Relaxed surfaces of Cs2TeO4 (Pnma)

Miller indices refer to the conventional cell with roughly a = 8.5 Å, b = 6.7 Å, c = 11.7 Å. A slab's termination, or an adsorbate's site, needn't be the most stable one. Unless it was free, the lattice is the bulk crystal's, which may come from another functional.

A (001) slab (8 Cs, 16 O and 4 Te atoms), relaxed in r2SCAN+D3(BJ) with the first 12 atoms held:
28
Lattice="6.5982 0 0 0 8.4976 0 0 0 27.1179" pbc="T T F"
O 1.65 4.19 11.539
Te 1.65 2.371 11.562
Cs 1.65 7.085 11.644
O 0.165 1.75 12.418
O 3.135 1.75 12.418
Cs 4.949 4.203 13.107
Cs 4.949 8.452 14.01
O 0.165 5.999 14.7
O 3.135 5.999 14.7
Cs 1.65 2.836 15.474
Te 1.65 6.619 15.556
O 1.65 8.438 15.578
Cs 1.65 4.424 8.331
O 3.44 6.67 8.939
O 6.457 6.67 8.939
O 4.949 4.196 9.68
Te 4.949 6.026 9.725
Cs 4.949 1.214 9.784
O 1.65 1.742 9.85
O 4.949 6.688 11.433
O 4.949 2.439 15.685
Cs 4.949 5.463 17.334
O 1.65 5.99 17.267
Te 4.949 1.777 17.393
O 4.949 8.445 17.438
O 3.44 2.421 18.179
O 6.457 2.421 18.179
Cs 1.65 0.176 18.787

A (001) slab (8 Cs, 16 O and 4 Te atoms), relaxed in r2SCAN+D3(BJ) with the first 14 atoms held:
28
Lattice="6.5982 0 0 0 8.4976 0 0 0 29.5713" pbc="T T F"
Cs 4.949 8.452 12.327
O 0.165 5.999 13.016
O 3.135 5.999 13.016
Cs 1.65 2.836 13.79
Te 1.65 6.619 13.872
O 1.65 8.438 13.895
O 4.949 2.575 14.01
O 1.65 5.922 15.561
O 4.949 0.059 15.676
Te 4.949 1.878 15.699
Cs 4.949 5.661 15.781
O 3.464 2.499 16.555
O 6.434 2.499 16.555
Cs 1.65 0.046 17.244
O 1.65 0.842 8.764
O 1.65 3.856 9.529
Cs 1.65 6.654 9.878
Te 1.65 2.108 10.059
O 0.192 1.868 11.135
O 3.107 1.868 11.135
Cs 4.949 4.112 11.425
Cs 1.65 4.386 18.146
O 3.491 6.63 18.436
O 6.406 6.63 18.436
Te 4.949 6.39 19.512
Cs 4.949 1.843 19.694
O 4.949 4.642 20.042
O 4.949 7.656 20.807

A (001) slab (16 Cs, 32 O and 8 Te atoms), relaxed in r2SCAN+D3(BJ) with the first 30 atoms held:
56
Lattice="6.5982 0 0 0 8.4976 0 0 0 38.7586" pbc="T T F"
Cs 4.949 4.203 13.107
Cs 4.949 8.452 14.01
O 0.165 5.999 14.7
O 3.135 5.999 14.7
Cs 1.65 2.836 15.474
Te 1.65 6.619 15.556
O 1.65 8.438 15.578
O 4.949 2.575 15.694
O 1.65 5.922 17.244
O 4.949 0.059 17.36
Te 4.949 1.878 17.383
Cs 4.949 5.661 17.464
O 3.464 2.499 18.238
O 6.434 2.499 18.238
Cs 1.65 0.046 18.928
Cs 1.65 4.295 19.831
O 3.464 6.748 20.52
O 6.434 6.748 20.52
Cs 4.949 1.412 21.294
O 4.949 4.308 21.399
Te 4.949 6.127 21.376
O 1.65 1.674 21.514
O 4.949 6.824 23.065
Te 1.65 2.371 23.203
O 1.65 4.19 23.18
Cs 1.65 7.085 23.285
O 0.165 1.75 24.059
O 3.135 1.75 24.059
Cs 4.949 4.203 24.748
Cs 4.949 8.452 25.651
Cs 1.65 4.576 8.279
O 3.446 6.796 8.971
O 6.451 6.796 8.971
O 4.949 4.292 9.63
Cs 4.949 1.304 9.715
O 1.65 1.948 9.748
Te 4.949 6.118 9.742
Te 1.65 2.456 11.499
O 4.949 6.718 11.471
O 1.65 4.273 11.62
Cs 1.65 7.184 11.637
O 0.173 1.756 12.314
O 3.126 1.756 12.314
O 0.173 6.005 26.444
O 3.126 6.005 26.444
O 1.65 0.024 27.139
Cs 1.65 2.935 27.122
O 4.949 2.47 27.288
Te 1.65 6.705 27.26
Te 4.949 1.869 29.017
Cs 4.949 5.553 29.043
O 1.65 6.197 29.011
O 4.949 0.043 29.129
O 3.446 2.548 29.787
O 6.451 2.548 29.787
Cs 1.65 0.328 30.48
